Relaxed point defects in La8Si5ON14 (P-1)

Each is one defect in a periodic cell, named by the atoms that it adds and removes. Nearby atoms may have rearranged, and its site needn't be the most stable one. Unless it was free, the lattice is the bulk crystal's, which may come from another functional.

One La vacancy (La31N56O4Si20, charge -3), relaxed in r2SCAN:
111
Lattice="-11.497 0.0023 -0.0002 -5.5757 11.394 0.0148 -0.0016 -5.0963 -12.4745" pbc="T T T"
N -11.471 -5.052 -12.469
Si -12.806 2.583 -12.06
N -11.523 -1.458 -11.955
Si -7.014 2.645 -12.045
La -15.49 4.341 -11.975
N -5.769 -1.379 -11.897
N -8.684 -1.145 -11.889
N -2.939 -1.128 -11.887
N -13.015 4.211 -11.52
N -7.066 4.24 -11.432
La -4.243 1.083 -11.262
La -9.948 1.45 -11.29
Si -12.263 5.696 -11.169
Si -6.541 5.8 -11.124
N -13.509 6.89 -10.851
N -2.103 -4.355 -10.811
N -12.744 1.512 -10.714
N -7.049 1.519 -10.735
La -4.364 -3.548 -10.582
La -10.094 -3.385 -10.569
La -12.882 -0.79 -10.002
La -7.219 -0.774 -9.986
N -11.246 5.628 -9.762
N -5.377 5.736 -9.789
N -4.003 3.191 -9.591
N -9.778 3.061 -9.439
O -10.103 -0.084 -9.151
O -4.352 -0.087 -9.116
La -13.13 3.177 -9.018
La -7.41 3.218 -9.041
Si -10.283 4.587 -8.811
Si -4.516 4.642 -8.782
N -5.659 -2.495 -8.647
N -11.426 -2.446 -8.59
La -12.834 7.042 -8.384
La -7.07 7.066 -8.354
N -8.654 -2.319 -8.276
N -2.893 -2.321 -8.223
Si -4.38 -1.471 -8.147
Si -10.119 -1.432 -8.139
N -8.993 5.423 -7.89
N -14.743 5.444 -7.819
N -12.916 1.008 -7.475
N -7.191 1.004 -7.458
La -10.371 1.537 -7.326
La -4.66 1.517 -7.307
N -11.147 4.118 -7.315
N -5.393 4.096 -7.337
N -10.35 -0.909 -6.506
N -4.666 -0.918 -6.528
Si -9.6 4.518 -6.494
Si -3.86 4.495 -6.468
La -7.206 -1.319 -6.429
La -1.427 -1.305 -6.416
N -2.796 3.143 -6.235
N -8.531 3.17 -6.204
Si -13.207 1.809 -5.997
Si -7.472 1.81 -5.98
N -12.437 7.233 -5.96
La -15.642 7.638 -6.038
La -9.888 7.643 -6.014
N -6.703 7.219 -5.948
La -12.436 4.79 -5.185
La -6.687 4.79 -5.156
N -11.688 2.245 -5.123
N -5.93 2.207 -5.118
N -9.872 5.334 -5.016
N -4.147 5.297 -4.988
N -2.295 0.834 -4.657
N -8.072 0.86 -4.621
Si -12.705 7.763 -4.334
Si -6.944 7.769 -4.325
N -14.174 8.635 -4.23
N -8.415 8.644 -4.193
La -9.992 -0.764 -4.071
La -4.257 -0.719 -4.106
N -5.63 8.758 -3.861
N -11.397 8.755 -3.836
Si -12.548 1.668 -3.682
Si -6.803 1.666 -3.664
La -9.683 3.141 -3.462
La -3.958 3.125 -3.431
O -12.783 6.381 -3.367
O -6.943 6.391 -3.345
N -13.112 3.103 -2.875
N -7.325 3.124 -2.875
N -11.626 0.644 -2.655
N -5.916 0.621 -2.629
La -4.177 7.056 -2.481
La -9.899 7.116 -2.436
N -3.439 -0.478 -1.803
La -12.647 9.672 -1.809
La -7.119 9.665 -1.809
N -10.136 4.775 -1.743
N -4.405 4.762 -1.713
N -9.266 -0.644 -1.621
Si -10.483 0.536 -1.33
Si -4.732 0.49 -1.301
La -12.786 5.201 -1.205
La -7.081 5.198 -1.185
N -9.804 2.063 -1.026
N -4.123 2.044 -0.944
N -8.313 7.391 -0.665
N -11.46 7.474 -0.636
La -7.379 1.905 -0.49
La -1.662 1.909 -0.52
N -14.218 7.403 -0.546
N -5.552 7.604 -0.499
Si -10.068 3.683 -0.406
Si -4.338 3.657 -0.382
N -11.332 11.378 -0.007

One La vacancy (La31N56O4Si20, charge -2, atomic moments summing to 0.7 μB), loosely relaxed in r2SCAN:
111
Lattice="-11.497 0.0023 -0.0002 -5.5757 11.394 0.0148 -0.0016 -5.0963 -12.4745" pbc="T T T"
N -11.461 -5.051 -12.465
Si -12.796 2.581 -12.062
N -11.52 -1.44 -11.957
Si -7.016 2.68 -12.004
La -15.427 4.4 -11.952
N -5.777 -1.349 -11.908
N -8.684 -1.138 -11.883
N -2.943 -1.11 -11.889
N -13.001 4.196 -11.502
N -7.077 4.258 -11.407
La -4.244 1.074 -11.254
La -9.977 1.402 -11.224
Si -12.254 5.686 -11.169
Si -6.528 5.813 -11.114
N -13.528 6.862 -10.864
N -2.084 -4.34 -10.804
N -12.726 1.493 -10.732
N -7.103 1.537 -10.731
La -4.344 -3.567 -10.569
La -10.102 -3.371 -10.565
La -12.885 -0.82 -9.991
La -7.217 -0.762 -9.983
N -11.243 5.637 -9.76
N -5.36 5.735 -9.79
N -3.995 3.185 -9.601
N -9.804 3.053 -9.442
O -10.118 -0.077 -9.15
O -4.363 -0.085 -9.127
La -13.121 3.16 -9.008
La -7.434 3.215 -9.004
Si -10.294 4.585 -8.809
Si -4.511 4.632 -8.782
N -5.664 -2.495 -8.651
N -11.424 -2.447 -8.582
La -12.845 7.036 -8.387
N -8.655 -2.312 -8.296
La -7.063 7.064 -8.346
N -2.9 -2.325 -8.232
Si -4.384 -1.469 -8.155
Si -10.12 -1.429 -8.137
N -8.994 5.415 -7.894
N -14.738 5.433 -7.817
N -12.915 1.006 -7.471
N -7.191 1.004 -7.45
La -10.373 1.532 -7.293
La -4.661 1.519 -7.303
N -11.151 4.122 -7.308
N -5.393 4.095 -7.336
N -10.346 -0.91 -6.503
N -4.668 -0.922 -6.533
Si -9.603 4.521 -6.488
Si -3.862 4.494 -6.462
La -7.215 -1.324 -6.432
La -1.43 -1.31 -6.419
N -2.803 3.138 -6.226
N -8.532 3.174 -6.198
Si -13.212 1.806 -5.991
Si -7.472 1.812 -5.972
N -12.442 7.233 -5.972
La -15.64 7.641 -6.047
La -9.892 7.648 -6.047
N -6.701 7.217 -5.942
La -12.444 4.784 -5.194
N -11.69 2.244 -5.118
N -5.929 2.205 -5.111
La -6.687 4.792 -5.148
N -9.872 5.343 -5.01
N -4.149 5.304 -4.984
N -2.294 0.833 -4.647
N -8.077 0.868 -4.611
Si -12.705 7.757 -4.344
Si -6.951 7.767 -4.32
N -14.175 8.622 -4.217
N -8.424 8.641 -4.198
La -9.985 -0.773 -4.067
La -4.255 -0.719 -4.109
N -11.392 8.746 -3.851
N -5.63 8.751 -3.862
Si -12.545 1.669 -3.675
Si -6.802 1.667 -3.657
La -9.68 3.131 -3.465
La -3.958 3.116 -3.436
O -12.76 6.376 -3.371
O -6.964 6.387 -3.336
N -13.11 3.102 -2.865
N -7.317 3.126 -2.86
N -11.62 0.646 -2.65
N -5.914 0.618 -2.626
La -4.168 7.041 -2.52
La -9.931 7.085 -2.526
N -3.424 -0.451 -1.804
La -12.63 9.658 -1.824
La -7.105 9.71 -1.831
N -10.117 4.782 -1.744
N -4.408 4.756 -1.723
N -9.253 -0.633 -1.612
Si -10.477 0.543 -1.328
Si -4.732 0.491 -1.296
La -7.074 5.147 -1.191
La -12.79 5.182 -1.218
N -9.798 2.071 -1.025
N -4.131 2.046 -0.927
N -8.258 7.496 -0.725
N -14.228 7.415 -0.553
N -11.443 7.487 -0.648
La -7.385 1.881 -0.491
La -1.662 1.909 -0.52
N -5.624 7.574 -0.55
Si -10.063 3.688 -0.408
Si -4.341 3.662 -0.383
N -11.329 11.367 -0.007

One Si vacancy (La32N56O4Si19, charge -4), loosely relaxed in r2SCAN:
111
Lattice="-11.497 0.0023 -0.0002 -5.5757 11.394 0.0148 -0.0016 -5.0963 -12.4745" pbc="T T T"
Si -12.725 2.662 -12.053
Si -6.993 2.643 -12.011
La -15.392 4.399 -11.975
N -5.774 -1.424 -11.931
N -2.932 -1.13 -11.935
La -9.676 4.399 -11.897
N -11.516 -1.508 -11.827
N -8.705 -1.22 -11.814
N -12.976 4.249 -11.393
N -7.247 4.239 -11.384
La -9.998 1.098 -11.267
La -4.271 1.105 -11.28
Si -6.545 5.769 -11.164
Si -12.302 5.793 -11.146
N -2.145 -4.419 -10.896
N -12.626 1.469 -10.817
N -13.538 6.941 -10.836
N -6.927 1.486 -10.738
La -4.306 -3.437 -10.45
La -10.062 -3.318 -10.425
La -12.949 -0.791 -9.98
La -7.145 -0.778 -9.901
N -5.364 5.71 -9.874
N -11.075 5.774 -9.921
N -4.009 3.181 -9.634
N -9.82 3.225 -9.425
O -4.354 -0.135 -9.167
O -9.99 -0.003 -9.084
La -13.127 3.156 -8.982
La -7.466 3.157 -8.883
Si -4.546 4.619 -8.823
Si -10.313 4.768 -8.657
N -5.676 -2.475 -8.551
N -11.43 -2.345 -8.53
N -2.859 -2.312 -8.412
La -7.063 7.023 -8.393
La -12.793 6.927 -8.326
N -8.674 -2.328 -8.224
Si -4.33 -1.495 -8.129
Si -10.094 -1.347 -8.067
N -8.999 5.716 -8.049
N -14.832 5.478 -7.851
N -6.977 0.814 -7.497
N -13.061 1.021 -7.455
N -11.591 4.438 -7.532
N -5.436 4.083 -7.384
La -4.576 1.478 -7.327
La -10.349 1.772 -7.227
La -1.469 -1.326 -6.473
N -4.447 -0.921 -6.516
N -10.402 -0.789 -6.477
Si -3.92 4.526 -6.48
La -7.052 -1.444 -6.396
N -8.396 2.944 -6.357
N -2.854 3.183 -6.186
La -9.754 7.174 -6.125
Si -7.361 1.636 -6.033
Si -13.274 1.834 -5.97
N -6.846 7.207 -5.966
La -15.68 7.632 -6.048
N -12.477 7.22 -5.946
La -6.943 4.674 -5.334
La -12.327 4.808 -5.263
N -11.712 2.248 -5.145
N -5.86 2.17 -5.123
N -4.236 5.341 -5.016
N -7.901 0.655 -4.663
N -2.354 0.916 -4.581
N -9.966 5.458 -4.569
Si -12.729 7.74 -4.322
Si -6.944 7.706 -4.319
N -14.198 8.623 -4.244
La -4.215 -0.822 -4.125
La -9.949 -0.731 -4.137
N -8.363 8.627 -4.042
N -5.584 8.676 -3.905
N -11.446 8.768 -3.815
Si -6.768 1.624 -3.7
Si -12.549 1.704 -3.668
La -3.953 3.188 -3.544
La -9.742 3.337 -3.483
O -6.935 6.334 -3.332
O -12.85 6.41 -3.299
N -7.364 3.062 -2.904
N -13.046 3.139 -2.827
N -11.659 0.601 -2.691
N -5.863 0.592 -2.666
La -9.911 7.067 -2.542
La -4.122 7.06 -2.537
La -6.974 9.623 -1.935
La -12.68 9.708 -1.923
N -4.43 4.804 -1.698
N -9.259 -0.605 -1.64
N -3.513 -0.648 -1.592
N -10.188 4.847 -1.526
Si -10.518 0.522 -1.362
Si -4.745 0.517 -1.341
La -12.806 5.193 -1.19
La -7.054 5.205 -1.205
N -9.882 2.058 -1.033
N -4.09 2.051 -1.041
N -14.128 7.472 -0.562
La -7.433 1.913 -0.517
La -1.651 1.899 -0.512
N -8.373 7.439 -0.535
N -5.564 7.723 -0.525
N -11.297 7.803 -0.536
Si -4.34 3.642 -0.418
Si -10.101 3.62 -0.337
N -5.608 11.31 -0.075
N -11.376 11.358 -0.063

One Si vacancy (La32N56O4Si19, charge -3, atomic moments summing to 0.7 μB), loosely relaxed in r2SCAN:
111
Lattice="-11.497 0.0023 -0.0002 -5.5757 11.394 0.0148 -0.0016 -5.0963 -12.4745" pbc="T T T"
Si -6.985 2.647 -12.014
Si -12.735 2.671 -12.044
La -15.4 4.403 -11.974
N -5.769 -1.425 -11.938
N -2.941 -1.143 -11.924
La -9.66 4.408 -11.915
N -11.52 -1.504 -11.834
N -8.704 -1.223 -11.823
N -7.233 4.234 -11.367
N -12.973 4.255 -11.369
La -10.007 1.106 -11.251
La -4.271 1.109 -11.275
Si -12.284 5.796 -11.141
Si -6.556 5.774 -11.144
N -7.776 6.943 -10.851
N -12.665 1.463 -10.817
N -6.916 1.476 -10.754
N -13.509 6.955 -10.82
La -4.346 -3.363 -10.528
La -10.05 -3.326 -10.435
La -12.942 -0.791 -9.975
La -7.164 -0.778 -9.916
N -11.035 5.776 -9.915
N -5.379 5.732 -9.849
N -4.033 3.185 -9.637
N -9.822 3.177 -9.49
O -4.336 -0.13 -9.158
O -10.027 -0.028 -9.09
La -13.162 3.125 -8.977
La -7.437 3.126 -8.904
Si -4.554 4.627 -8.815
Si -10.352 4.677 -8.725
N -5.689 -2.461 -8.577
N -11.434 -2.381 -8.515
N -2.879 -2.337 -8.404
La -7.052 7.079 -8.389
La -12.782 6.935 -8.333
N -8.678 -2.332 -8.226
Si -4.34 -1.497 -8.132
Si -10.103 -1.364 -8.064
N -8.99 5.549 -8.015
N -14.818 5.469 -7.856
N -11.568 4.369 -7.559
N -6.994 0.836 -7.499
N -13.043 1.009 -7.447
N -5.431 4.078 -7.374
La -4.587 1.476 -7.314
La -10.346 1.74 -7.227
N -4.472 -0.949 -6.51
N -10.398 -0.798 -6.474
Si -3.906 4.523 -6.482
La -7.085 -1.425 -6.406
La -1.458 -1.31 -6.447
N -8.4 2.97 -6.328
N -2.839 3.177 -6.201
Si -7.365 1.655 -6.027
Si -13.262 1.831 -5.967
N -12.467 7.219 -5.953
N -6.85 7.193 -5.976
La -9.778 7.324 -6
La -15.651 7.625 -6.047
La -6.932 4.685 -5.315
La -12.289 4.815 -5.265
N -11.701 2.245 -5.14
N -5.853 2.158 -5.119
N -4.22 5.338 -5.017
N -7.917 0.675 -4.661
N -2.346 0.91 -4.583
N -9.962 5.503 -4.58
Si -12.722 7.737 -4.327
Si -6.944 7.706 -4.329
N -14.184 8.631 -4.232
La -4.22 -0.793 -4.116
La -9.947 -0.722 -4.126
N -8.37 8.629 -4.079
N -5.593 8.694 -3.934
N -11.421 8.753 -3.841
Si -6.768 1.625 -3.697
Si -12.543 1.699 -3.664
La -3.942 3.202 -3.542
La -9.72 3.334 -3.497
O -6.924 6.349 -3.327
O -12.843 6.405 -3.307
N -7.357 3.066 -2.9
N -13.043 3.133 -2.823
N -11.665 0.59 -2.681
N -5.877 0.584 -2.661
La -9.906 7.078 -2.507
La -4.128 7.071 -2.536
La -6.967 9.635 -1.946
La -12.689 9.691 -1.927
N -4.418 4.818 -1.7
N -9.264 -0.609 -1.629
N -3.509 -0.641 -1.606
N -10.183 4.848 -1.54
Si -10.521 0.524 -1.353
Si -4.747 0.519 -1.345
La -12.807 5.198 -1.193
La -7.06 5.207 -1.199
N -9.881 2.06 -1.039
N -4.093 2.055 -1.046
N -14.131 7.493 -0.568
La -7.437 1.905 -0.532
La -1.656 1.9 -0.516
N -8.368 7.454 -0.537
N -5.562 7.735 -0.534
N -11.305 7.796 -0.526
Si -4.338 3.652 -0.433
Si -10.102 3.624 -0.345
N -5.79 -0.027 -0.07
N -5.612 11.337 -0.047

One interstitial O atom (La32N56O5Si20, charge -2), relaxed in r2SCAN:
113
Lattice="-11.497 0.0023 -0.0002 -5.5757 11.394 0.0148 -0.0016 -5.0963 -12.4745" pbc="T T T"
N -11.472 -5.07 -12.455
N -5.711 -0.842 -12.122
Si -12.709 2.553 -12.106
Si -7.028 2.643 -12.061
N -11.527 -1.56 -11.985
La -9.704 4.383 -11.987
N -8.724 -1.159 -11.854
N -2.938 -1.208 -11.861
La -15.324 4.417 -11.921
N -7.248 4.259 -11.493
N -12.926 4.082 -11.394
La -9.962 1.094 -11.295
La -4.309 1.102 -11.296
Si -12.391 5.667 -11.178
Si -6.56 5.76 -11.138
N -13.861 6.533 -10.96
N -12.598 1.399 -10.833
N -7.765 6.935 -10.817
N -7.06 1.56 -10.727
La -10.145 -3.455 -10.598
O -6.517 -2.948 -10.553
La -4.318 -3.238 -10.414
La -12.853 -0.834 -10.031
La -7.132 -0.783 -9.959
N -11.202 5.664 -9.871
N -5.45 5.632 -9.799
N -9.764 3.18 -9.628
N -3.977 3.152 -9.576
O -4.542 -0.189 -9.141
O -10.127 -0.103 -9.149
La -13.096 3.115 -9.037
La -7.416 3.185 -9.013
Si -10.304 4.631 -8.828
Si -4.509 4.611 -8.79
N -11.4 -2.495 -8.588
La -12.831 7.13 -8.505
La -7.072 7.038 -8.353
N -2.87 -2.272 -8.317
N -8.636 -2.305 -8.236
Si -10.116 -1.455 -8.134
N -5.604 -2.511 -7.998
Si -4.313 -1.403 -7.99
N -14.735 5.439 -7.855
N -9.031 5.455 -7.888
N -12.904 1.025 -7.474
N -7.199 0.981 -7.436
N -11.144 4.071 -7.367
La -10.372 1.507 -7.301
La -4.658 1.554 -7.321
N -5.382 4.097 -7.337
N -10.364 -0.894 -6.518
Si -9.612 4.51 -6.513
Si -3.841 4.509 -6.489
La -7.171 -1.35 -6.406
La -1.47 -1.301 -6.427
N -4.307 -0.692 -6.439
N -8.529 3.173 -6.267
N -2.793 3.145 -6.196
La -15.589 7.62 -6.076
Si -13.202 1.804 -5.979
Si -7.48 1.813 -5.971
N -12.552 7.123 -5.986
N -6.725 7.238 -5.972
La -9.948 7.649 -6.049
La -12.429 4.792 -5.212
La -6.673 4.791 -5.181
N -11.654 2.215 -5.121
N -5.946 2.231 -5.133
N -9.9 5.304 -5.025
N -4.142 5.316 -5.015
N -8.11 0.939 -4.573
N -2.274 0.853 -4.608
Si -12.705 7.724 -4.386
Si -6.934 7.769 -4.347
N -14.151 8.63 -4.207
La -9.996 -0.746 -4.117
La -4.184 -0.722 -4.075
N -8.388 8.648 -4.124
N -11.374 8.749 -3.998
N -5.616 8.758 -3.881
Si -12.514 1.665 -3.666
Si -6.792 1.714 -3.655
La -9.646 3.122 -3.474
La -3.91 3.139 -3.514
O -6.92 6.394 -3.371
O -12.667 6.398 -3.34
N -7.268 3.181 -2.859
N -13.063 3.083 -2.843
N -5.892 0.614 -2.693
N -11.643 0.599 -2.641
La -9.935 7.048 -2.531
La -4.122 7.088 -2.503
La -12.738 9.655 -1.958
La -6.947 9.646 -1.92
N -4.044 4.772 -1.835
N -10.104 4.768 -1.704
N -14.923 10.647 -1.653
N -3.485 -0.509 -1.576
Si -10.479 0.502 -1.332
Si -4.832 0.529 -1.309
La -7.144 5.235 -1.252
La -12.862 5.103 -1.238
N -9.736 2.009 -1.061
N -4.325 2.081 -0.863
N -14.116 7.423 -0.609
N -8.407 7.487 -0.618
N -11.296 7.716 -0.622
La -1.761 1.813 -0.511
Si -4.298 3.759 -0.46
N -5.59 7.65 -0.543
Si -10.068 3.598 -0.431
La -7.308 1.995 -0.298
N -11.471 11.222 -0.108

One interstitial O atom (La32N56O5Si20, charge -1, atomic moments summing to 0.7 μB), loosely relaxed in r2SCAN:
113
Lattice="-11.497 0.0023 -0.0002 -5.5757 11.394 0.0148 -0.0016 -5.0963 -12.4745" pbc="T T T"
N -11.467 -5.074 -12.458
N -5.72 -0.874 -12.15
Si -12.717 2.567 -12.091
Si -7.014 2.636 -12.06
N -11.518 -1.524 -11.974
La -9.687 4.38 -11.987
N -8.708 -1.137 -11.885
La -15.328 4.425 -11.925
N -2.934 -1.219 -11.841
N -7.234 4.249 -11.48
N -12.94 4.099 -11.378
La -9.982 1.103 -11.286
La -4.274 1.131 -11.274
Si -12.374 5.675 -11.177
Si -6.543 5.751 -11.137
N -13.808 6.593 -10.934
N -12.626 1.408 -10.822
N -7.741 6.925 -10.812
O -6.432 -2.824 -10.703
N -7.038 1.547 -10.729
La -10.146 -3.443 -10.593
La -4.275 -3.335 -10.354
La -12.859 -0.826 -10.008
La -7.167 -0.755 -9.929
N -11.182 5.686 -9.874
N -5.423 5.64 -9.806
N -3.985 3.143 -9.584
N -9.764 3.182 -9.635
O -4.538 -0.19 -9.152
O -10.122 -0.101 -9.148
La -13.104 3.115 -9.021
La -7.412 3.178 -9.012
Si -10.299 4.632 -8.833
Si -4.502 4.608 -8.792
N -11.4 -2.492 -8.589
La -12.839 7.124 -8.495
N -8.629 -2.301 -8.274
N -2.871 -2.286 -8.311
La -7.045 7.026 -8.338
Si -10.111 -1.456 -8.137
N -5.609 -2.526 -8.04
Si -4.32 -1.413 -8.005
N -14.723 5.425 -7.854
N -9.028 5.457 -7.893
N -12.904 1.013 -7.464
N -7.201 0.976 -7.442
N -11.144 4.077 -7.374
La -10.373 1.506 -7.297
La -4.661 1.545 -7.32
N -5.384 4.105 -7.342
N -10.346 -0.908 -6.517
Si -9.612 4.512 -6.517
Si -3.844 4.504 -6.486
La -7.166 -1.352 -6.406
La -1.476 -1.311 -6.424
N -4.34 -0.714 -6.446
N -8.532 3.17 -6.269
N -2.799 3.139 -6.199
La -15.591 7.618 -6.056
La -9.94 7.647 -6.054
Si -13.207 1.801 -5.974
Si -7.481 1.809 -5.976
N -12.572 7.135 -5.986
N -6.727 7.232 -5.967
La -12.438 4.796 -5.218
La -6.682 4.788 -5.185
N -11.663 2.217 -5.114
N -5.945 2.231 -5.135
N -9.905 5.309 -5.032
N -4.142 5.303 -5.004
N -8.107 0.931 -4.579
N -2.289 0.859 -4.602
Si -12.715 7.723 -4.379
Si -6.941 7.765 -4.345
N -14.16 8.626 -4.189
La -9.995 -0.744 -4.114
La -4.194 -0.723 -4.083
N -8.392 8.648 -4.125
N -11.381 8.746 -3.999
N -5.618 8.75 -3.879
Si -12.527 1.669 -3.659
Si -6.795 1.714 -3.66
La -9.658 3.126 -3.491
La -3.921 3.136 -3.52
O -6.939 6.391 -3.365
O -12.668 6.394 -3.334
N -7.282 3.182 -2.868
N -13.085 3.088 -2.833
N -5.888 0.629 -2.687
N -11.651 0.599 -2.64
La -9.944 7.067 -2.54
La -4.137 7.103 -2.49
La -12.736 9.652 -1.957
La -6.952 9.648 -1.925
N -4.125 4.773 -1.781
N -10.105 4.781 -1.715
N -3.486 -0.529 -1.587
N -14.902 10.672 -1.646
Si -10.484 0.507 -1.336
Si -4.825 0.514 -1.309
La -7.214 5.232 -1.278
La -12.841 5.122 -1.228
N -9.765 2.023 -1.066
N -4.296 2.051 -0.84
N -14.118 7.427 -0.603
N -8.397 7.481 -0.616
N -11.301 7.714 -0.606
La -1.742 1.814 -0.506
N -5.572 7.659 -0.535
La -7.34 1.954 -0.353
Si -10.069 3.615 -0.437
Si -4.263 3.711 -0.444
N -11.467 11.202 -0.118

One interstitial N atom (La32N57O4Si20, charge +1, atomic moments summing to 1.4 μB), loosely relaxed in r2SCAN:
113
Lattice="-11.497 0.0023 -0.0002 -5.5757 11.394 0.0148 -0.0016 -5.0963 -12.4745" pbc="T T T"
N -11.457 -5.015 -12.423
N -8.689 -1.035 -11.988
Si -12.726 2.628 -12.045
Si -6.956 2.642 -12.049
La -15.466 4.335 -11.979
La -9.539 4.409 -11.973
N -11.49 -1.525 -11.888
N -5.749 -1.326 -11.923
N -2.939 -1.198 -11.878
N -13.029 4.206 -11.378
N -7.123 4.241 -11.428
La -9.994 1.129 -11.253
La -4.28 1.084 -11.242
Si -12.2 5.631 -11.16
Si -6.533 5.795 -11.11
N -13.539 6.794 -10.866
N -12.633 1.467 -10.774
N -6.914 1.48 -10.778
N -7.81 6.906 -10.824
N -7.597 -3.385 -10.594
La -10.262 -3.286 -10.545
La -4.365 -3.32 -10.495
La -12.961 -0.784 -9.959
La -7.225 -0.828 -9.968
N -11.137 5.697 -9.822
N -5.388 5.729 -9.786
N -9.707 3.187 -9.629
N -4.024 3.164 -9.602
O -9.961 -0.138 -9.127
O -4.309 -0.103 -9.12
La -13.154 3.133 -8.968
La -7.347 3.117 -8.994
Si -10.249 4.613 -8.802
Si -4.511 4.629 -8.792
N -11.446 -2.412 -8.608
N -5.69 -2.433 -8.503
N -2.916 -2.353 -8.285
La -7.1 7.033 -8.344
La -12.791 7.023 -8.226
N -8.686 -2.401 -8.058
Si -10.117 -1.453 -8.074
Si -4.356 -1.443 -8.089
N -14.698 5.401 -7.866
N -8.996 5.437 -7.848
N -12.918 1.005 -7.463
N -7.159 0.983 -7.463
N -11.133 4.079 -7.36
La -10.373 1.511 -7.297
La -4.618 1.517 -7.283
N -5.374 4.105 -7.334
N -10.434 -0.861 -6.488
N -4.548 -0.887 -6.474
Si -9.598 4.495 -6.489
Si -3.828 4.501 -6.482
La -7.145 -1.319 -6.384
La -1.437 -1.317 -6.406
N -14.271 3.146 -6.21
N -8.528 3.146 -6.242
Si -13.196 1.801 -5.972
Si -7.46 1.798 -5.992
N -6.733 7.212 -5.958
La -15.625 7.644 -6.02
La -9.841 7.618 -5.998
N -12.403 7.172 -5.917
La -6.674 4.778 -5.181
N -11.665 2.227 -5.102
N -5.918 2.206 -5.132
La -12.417 4.772 -5.128
N -9.869 5.295 -5.001
N -4.114 5.316 -5.005
N -2.289 0.841 -4.615
N -8.067 0.867 -4.623
Si -12.674 7.746 -4.318
Si -6.927 7.741 -4.332
N -14.122 8.659 -4.208
La -9.97 -0.736 -4.095
La -4.204 -0.743 -4.089
N -8.376 8.638 -4.127
N -11.347 8.734 -3.859
N -5.596 8.733 -3.888
Si -12.536 1.67 -3.655
Si -6.783 1.664 -3.692
La -9.669 3.157 -3.492
La -3.938 3.16 -3.478
O -12.748 6.4 -3.301
O -6.941 6.379 -3.338
N -7.292 3.123 -2.875
N -13.098 3.104 -2.844
N -5.914 0.587 -2.662
N -11.649 0.614 -2.624
La -9.906 7.088 -2.466
La -4.094 7.071 -2.511
La -6.931 9.652 -1.971
La -12.707 9.654 -1.92
N -10.256 4.799 -1.726
N -4.337 4.81 -1.707
N -3.487 -0.586 -1.612
N -14.871 10.732 -1.593
Si -10.483 0.542 -1.312
Si -4.767 0.517 -1.34
La -12.831 5.156 -1.186
La -7.028 5.261 -1.185
N -9.765 2.066 -1.062
N -4.178 2.065 -1.021
La -7.34 2.002 -0.636
N -14.11 7.447 -0.574
N -8.359 7.495 -0.571
N -5.546 7.688 -0.571
La -1.725 1.855 -0.516
N -11.286 7.796 -0.525
Si -10.091 3.661 -0.445
Si -4.328 3.673 -0.416
N -11.355 11.359 -0.013

One interstitial N atom (La32N57O4Si20, charge +3), loosely relaxed in r2SCAN:
113
Lattice="-11.497 0.0023 -0.0002 -5.5757 11.394 0.0148 -0.0016 -5.0963 -12.4745" pbc="T T T"
Si -12.554 2.735 -12.055
La -9.611 4.447 -12.1
Si -6.992 2.656 -12.044
N -11.515 -1.392 -11.945
N -5.755 -1.399 -11.903
N -8.69 -1.228 -11.904
N -2.935 -1.171 -11.851
La -15.363 4.365 -11.895
La -9.713 0.981 -11.522
N -12.916 4.24 -11.347
N -7.258 4.207 -11.317
La -4.372 1.048 -11.24
Si -12.288 5.803 -11.132
Si -6.576 5.756 -11.121
N -7.79 6.937 -10.852
N -7.102 1.474 -10.782
N -13.546 6.925 -10.838
La -10.128 -3.391 -10.551
La -4.339 -3.322 -10.532
N -12.033 1.782 -10.516
La -12.898 -0.817 -9.98
La -7.208 -0.818 -9.916
N -10.252 3.16 -9.901
N -5.421 5.719 -9.799
N -11.131 5.786 -9.811
N -11.247 2.336 -9.605
N -4.134 3.148 -9.55
O -9.988 -0.089 -9.143
O -4.42 -0.087 -9.113
La -7.302 3.124 -8.911
Si -4.602 4.637 -8.763
Si -10.363 4.716 -8.779
N -11.492 -2.388 -8.685
La -13.365 3.312 -8.697
N -5.732 -2.445 -8.541
N -2.937 -2.33 -8.361
La -7.106 7.05 -8.383
La -12.88 7.074 -8.349
N -8.712 -2.387 -8.23
Si -10.146 -1.448 -8.151
Si -4.395 -1.453 -8.128
N -8.913 5.22 -7.994
N -14.778 5.389 -7.838
N -7.141 0.961 -7.453
N -13.048 1.018 -7.433
N -11.159 4.103 -7.366
N -5.462 4.109 -7.31
La -10.481 1.446 -7.241
La -4.63 1.464 -7.221
La -1.51 -1.344 -6.45
N -10.452 -0.928 -6.526
N -4.559 -0.94 -6.492
Si -9.581 4.44 -6.529
La -7.168 -1.354 -6.393
Si -3.911 4.515 -6.438
N -8.562 3.074 -6.274
N -2.805 3.186 -6.2
Si -7.475 1.758 -5.973
N -6.738 7.227 -5.986
La -15.654 7.64 -6.009
La -9.919 7.654 -6.018
Si -13.266 1.802 -5.93
N -12.465 7.154 -5.949
La -6.738 4.777 -5.17
N -11.704 2.195 -5.115
N -5.942 2.203 -5.115
La -12.419 4.787 -5.132
N -9.835 5.292 -5.07
N -4.193 5.328 -4.971
N -8.076 0.838 -4.596
N -2.375 0.906 -4.562
Si -12.697 7.741 -4.346
Si -6.938 7.737 -4.35
N -14.132 8.662 -4.189
N -8.368 8.671 -4.187
La -10.003 -0.752 -4.117
La -4.202 -0.737 -4.086
N -11.349 8.728 -3.943
N -5.575 8.655 -3.85
Si -6.8 1.67 -3.667
Si -12.556 1.675 -3.643
La -9.676 3.122 -3.472
La -3.94 3.164 -3.464
O -7.033 6.373 -3.354
O -12.765 6.411 -3.306
N -7.321 3.124 -2.86
N -13.051 3.142 -2.846
N -11.67 0.58 -2.655
N -5.922 0.598 -2.648
La -9.844 7.082 -2.567
La -4.08 7.095 -2.452
La -6.92 9.639 -1.963
La -12.671 9.757 -2.028
N -10.086 4.808 -1.679
N -4.379 4.84 -1.672
N -3.505 -0.58 -1.644
N -14.887 10.665 -1.617
Si -10.521 0.46 -1.331
Si -4.757 0.558 -1.341
La -7 5.158 -1.272
La -12.812 5.144 -1.232
N -4.106 2.09 -1.054
N -9.862 2.002 -1.045
N -8.319 7.516 -0.663
N -11.249 7.812 -0.661
La -7.404 1.92 -0.483
La -1.674 1.869 -0.502
N -5.515 7.731 -0.48
Si -10.087 3.596 -0.444
Si -4.32 3.67 -0.399
N -14.017 7.198 -0.192
N -5.743 0.008 -0.017
N -5.584 11.322 0.011
